Relaxed structures from a DFT study of TiBr4 adsorbed on Si/Ti-terminated C54-TiSi2(131) (axes a < b < c)

They can include metastable forms and reference structures, such as a clean host or a free molecule. Learned potentials proposed many of the starting structures, and made any amorphous part.

A slab (Br4Si48Ti25), relaxed in rev-vdW-DF2 with the first 36 atoms held:
77
Lattice="11.2998 0 0 -0.3276 9.7828 0 0 0 22.5" pbc="T T F"
Ti 2.534 0.134 6.02
Si -0.004 1.211 6
Si 8.731 2.317 6.04
Ti 6.192 3.394 6.02
Si 3.653 4.472 6
Si 1.088 5.578 6.04
Ti 9.849 6.655 6.02
Si 7.311 7.733 6
Si 4.746 8.839 6.04
Si 6.667 0.95 6.576
Si 4.103 2.057 6.615
Ti 1.564 3.134 6.596
Si 10.325 4.211 6.576
Si 7.76 5.317 6.615
Ti 5.221 6.395 6.596
Si 2.682 7.472 6.576
Si 0.117 8.578 6.615
Ti 8.879 9.656 6.596
Si 4.083 0.167 8.302
Si 1.518 1.274 8.342
Ti 10.279 2.351 8.322
Si 7.74 3.428 8.302
Si 5.175 4.535 8.342
Ti 2.636 5.612 8.322
Si 0.098 6.689 8.302
Si 8.832 7.796 8.342
Ti 6.294 8.873 8.322
Si 8.189 1.013 8.918
Ti 5.651 2.09 8.898
Si 3.112 3.168 8.878
Si 0.547 4.274 8.918
Ti 9.308 5.351 8.898
Si 6.769 6.428 8.878
Si 4.204 7.535 8.918
Ti 1.666 8.612 8.898
Si 10.427 9.69 8.878
Si 0.519 2.4 10.624
Si 4.173 5.638 10.617
Si 7.826 8.914 10.649
Si 5.625 0.236 10.669
Ti 3.046 1.337 10.682
Si 9.249 3.515 10.685
Ti 6.718 4.576 10.662
Si 1.595 6.787 10.692
Ti 10.356 7.861 10.678
Ti 9.75 1.038 11.142
Si 7.226 2.123 11.224
Ti 2.086 4.303 11.227
Si 10.873 5.419 11.177
Ti 5.751 7.539 11.18
Si 3.244 8.67 11.191
Si 0.957 0.002 11.259
Si 4.635 3.252 11.272
Si 8.257 6.523 11.282
Si 4.606 1.349 12.875
Ti 10.787 3.555 12.885
Si 8.317 4.552 12.875
Ti 3.134 6.792 12.878
Si 0.682 7.843 12.923
Ti 7.1 0.306 13.009
Si 2.001 2.482 13.036
Si 5.627 5.71 12.971
Si 9.278 9.039 12.979
Si 11.235 1.064 13.438
Si 8.858 2.048 13.45
Si 4.739 8.607 13.429
Ti 2.553 0.049 13.531
Si 3.583 4.348 13.487
Si 1.018 5.446 13.488
Ti 9.835 6.551 13.452
Si 7.26 7.553 13.466
Ti 6.236 3.206 13.655
Ti 3.773 2.507 15.304
Br 6.269 1.206 15.503
Br 2.787 0.199 16.009
Br 5.533 4.309 16.008
Br 2.036 3.602 16.569

A slab (Br4Si48Ti25), relaxed in rev-vdW-DF2 with the first 36 atoms held:
77
Lattice="11.2998 0 0 -0.3276 9.7828 0 0 0 22.5" pbc="T T F"
Ti 2.534 0.134 6.02
Si -0.004 1.211 6
Si 8.731 2.317 6.04
Ti 6.192 3.394 6.02
Si 3.653 4.472 6
Si 1.088 5.578 6.04
Ti 9.849 6.655 6.02
Si 7.311 7.733 6
Si 4.746 8.839 6.04
Si 6.667 0.95 6.576
Si 4.103 2.057 6.615
Ti 1.564 3.134 6.596
Si 10.325 4.211 6.576
Si 7.76 5.317 6.615
Ti 5.221 6.395 6.596
Si 2.682 7.472 6.576
Si 0.117 8.578 6.615
Ti 8.879 9.656 6.596
Si 4.083 0.167 8.302
Si 1.518 1.274 8.342
Ti 10.279 2.351 8.322
Si 7.74 3.428 8.302
Si 5.175 4.535 8.342
Ti 2.636 5.612 8.322
Si 0.098 6.689 8.302
Si 8.832 7.796 8.342
Ti 6.294 8.873 8.322
Si 8.189 1.013 8.918
Ti 5.651 2.09 8.898
Si 3.112 3.168 8.878
Si 0.547 4.274 8.918
Ti 9.308 5.351 8.898
Si 6.769 6.428 8.878
Si 4.204 7.535 8.918
Ti 1.666 8.612 8.898
Si 10.427 9.69 8.878
Ti 3.062 1.31 10.647
Si 0.515 2.416 10.62
Si 4.182 5.651 10.637
Si 7.835 8.923 10.621
Si 5.6 0.246 10.677
Si 9.229 3.512 10.688
Ti 6.725 4.591 10.662
Si 1.612 6.768 10.717
Ti 10.366 7.862 10.694
Si 10.813 5.373 11.116
Si 0.964 0.042 11.244
Ti 9.734 1.063 11.167
Si 7.219 2.144 11.164
Si 4.646 3.229 11.207
Ti 5.758 7.562 11.189
Si 3.228 8.654 11.21
Ti 2.098 4.29 11.294
Si 8.263 6.54 11.294
Ti 7.133 0.303 12.872
Si 4.668 1.29 12.934
Si 1.976 2.352 12.92
Ti 10.805 3.542 12.95
Si 8.347 4.573 12.904
Si 5.713 5.723 12.944
Si 0.606 8.002 12.888
Si 9.252 9.057 12.948
Ti 3.182 6.798 13
Si 0.973 5.57 13.191
Si 3.788 4.152 13.332
Ti 6.235 3.249 13.431
Si 4.795 8.674 13.447
Si 11.163 1.052 13.478
Si 8.745 2.123 13.504
Ti 9.834 6.624 13.519
Si 7.241 7.619 13.481
Ti 2.233 9.754 13.585
Ti 1.089 7.028 15.209
Br 0.546 4.179 15.465
Br 3.45 6.311 15.669
Br 9.99 7.173 16.015
Br 1.762 9.405 16.056

A slab (Br4Si48Ti25), relaxed in rev-vdW-DF2 with the first 36 atoms held:
77
Lattice="11.2998 0 0 -0.3276 9.7828 0 0 0 22.5" pbc="T T F"
Ti 2.534 0.134 6.02
Si -0.004 1.211 6
Si 8.731 2.317 6.04
Ti 6.192 3.394 6.02
Si 3.653 4.472 6
Si 1.088 5.578 6.04
Ti 9.849 6.655 6.02
Si 7.311 7.733 6
Si 4.746 8.839 6.04
Si 6.667 0.95 6.576
Si 4.103 2.057 6.615
Ti 1.564 3.134 6.596
Si 10.325 4.211 6.576
Si 7.76 5.317 6.615
Ti 5.221 6.395 6.596
Si 2.682 7.472 6.576
Si 0.117 8.578 6.615
Ti 8.879 9.656 6.596
Si 4.083 0.167 8.302
Si 1.518 1.274 8.342
Ti 10.279 2.351 8.322
Si 7.74 3.428 8.302
Si 5.175 4.535 8.342
Ti 2.636 5.612 8.322
Si 0.098 6.689 8.302
Si 8.832 7.796 8.342
Ti 6.294 8.873 8.322
Si 8.189 1.013 8.918
Ti 5.651 2.09 8.898
Si 3.112 3.168 8.878
Si 0.547 4.274 8.918
Ti 9.308 5.351 8.898
Si 6.769 6.428 8.878
Si 4.204 7.535 8.918
Ti 1.666 8.612 8.898
Si 10.427 9.69 8.878
Si 0.524 2.39 10.637
Si 4.178 5.662 10.621
Ti 10.377 7.832 10.647
Si 7.829 8.938 10.62
Si 5.571 0.251 10.689
Ti 3.068 1.331 10.661
Si 9.255 3.507 10.717
Ti 6.709 4.601 10.694
Si 1.615 6.768 10.678
Si 7.155 2.112 11.116
Ti 2.1 4.301 11.189
Si 10.87 5.394 11.209
Si 8.278 6.564 11.245
Ti 5.749 7.585 11.166
Si 3.235 8.666 11.164
Si 0.662 9.752 11.208
Ti 9.741 1.028 11.294
Si 4.606 3.279 11.294
Ti 7.148 0.281 12.95
Si 4.691 1.312 12.903
Si 2.056 2.463 12.944
Si 8.249 4.742 12.888
Si 5.595 5.797 12.949
Ti 3.148 6.825 12.872
Si 0.683 7.813 12.934
Si 9.292 8.873 12.921
Ti 10.825 3.537 12.999
Si 8.614 2.31 13.191
Si 0.131 0.891 13.334
Si 1.137 5.414 13.447
Ti 2.25 9.772 13.432
Ti 6.176 3.364 13.519
Si 3.585 4.359 13.48
Si 7.179 7.574 13.477
Si 4.761 8.644 13.504
Ti 9.875 6.494 13.584
Ti 8.733 3.772 15.209
Br 8.191 0.919 15.463
Br 11.093 3.052 15.668
Br 6.334 3.909 16.015
Br 9.403 6.146 16.056

A slab (Br4Si48Ti25), relaxed in rev-vdW-DF2 with the first 36 atoms held:
77
Lattice="11.2998 0 0 -0.3276 9.7828 0 0 0 22.5" pbc="T T F"
Ti 2.534 0.134 6.02
Si -0.004 1.211 6
Si 8.731 2.317 6.04
Ti 6.192 3.394 6.02
Si 3.653 4.472 6
Si 1.088 5.578 6.04
Ti 9.849 6.655 6.02
Si 7.311 7.733 6
Si 4.746 8.839 6.04
Si 6.667 0.95 6.576
Si 4.103 2.057 6.615
Ti 1.564 3.134 6.596
Si 10.325 4.211 6.576
Si 7.76 5.317 6.615
Ti 5.221 6.395 6.596
Si 2.682 7.472 6.576
Si 0.117 8.578 6.615
Ti 8.879 9.656 6.596
Si 4.083 0.167 8.302
Si 1.518 1.274 8.342
Ti 10.279 2.351 8.322
Si 7.74 3.428 8.302
Si 5.175 4.535 8.342
Ti 2.636 5.612 8.322
Si 0.098 6.689 8.302
Si 8.832 7.796 8.342
Ti 6.294 8.873 8.322
Si 8.189 1.013 8.918
Ti 5.651 2.09 8.898
Si 3.112 3.168 8.878
Si 0.547 4.274 8.918
Ti 9.308 5.351 8.898
Si 6.769 6.428 8.878
Si 4.204 7.535 8.918
Ti 1.666 8.612 8.898
Si 10.427 9.69 8.878
Si 0.51 2.398 10.62
Ti 6.74 4.575 10.623
Si 4.179 5.65 10.613
Si 7.83 8.898 10.614
Si 5.605 0.24 10.68
Ti 3.043 1.334 10.719
Si 9.256 3.517 10.68
Si 1.599 6.78 10.69
Ti 10.368 7.852 10.666
Ti 9.721 1.04 11.175
Si 7.226 2.137 11.194
Ti 2.091 4.306 11.213
Si 10.883 5.412 11.165
Si 3.192 8.646 11.162
Si 0.943 0.002 11.258
Si 4.648 3.262 11.289
Si 8.261 6.525 11.289
Ti 5.738 7.556 11.252
Ti 7.162 0.275 12.88
Ti 10.789 3.557 12.883
Si 8.346 4.537 12.869
Si 5.74 5.667 12.898
Ti 3.179 6.825 12.941
Si 0.689 7.865 12.929
Si 9.31 8.996 12.945
Si 4.648 1.388 12.996
Si 1.983 2.513 13.024
Si 11.185 1.081 13.43
Si 3.648 4.334 13.423
Si 1.038 5.452 13.446
Ti 9.865 6.532 13.443
Si 4.738 8.764 13.405
Ti 2.527 0.103 13.511
Si 8.768 2.097 13.513
Si 7.339 7.574 13.495
Ti 6.216 3.248 13.564
Ti 3.602 2.547 15.278
Br 4.241 7.221 15.368
Br 2.6 0.357 16.03
Br 5.934 3.033 16.093
Br 2.271 4.006 16.617
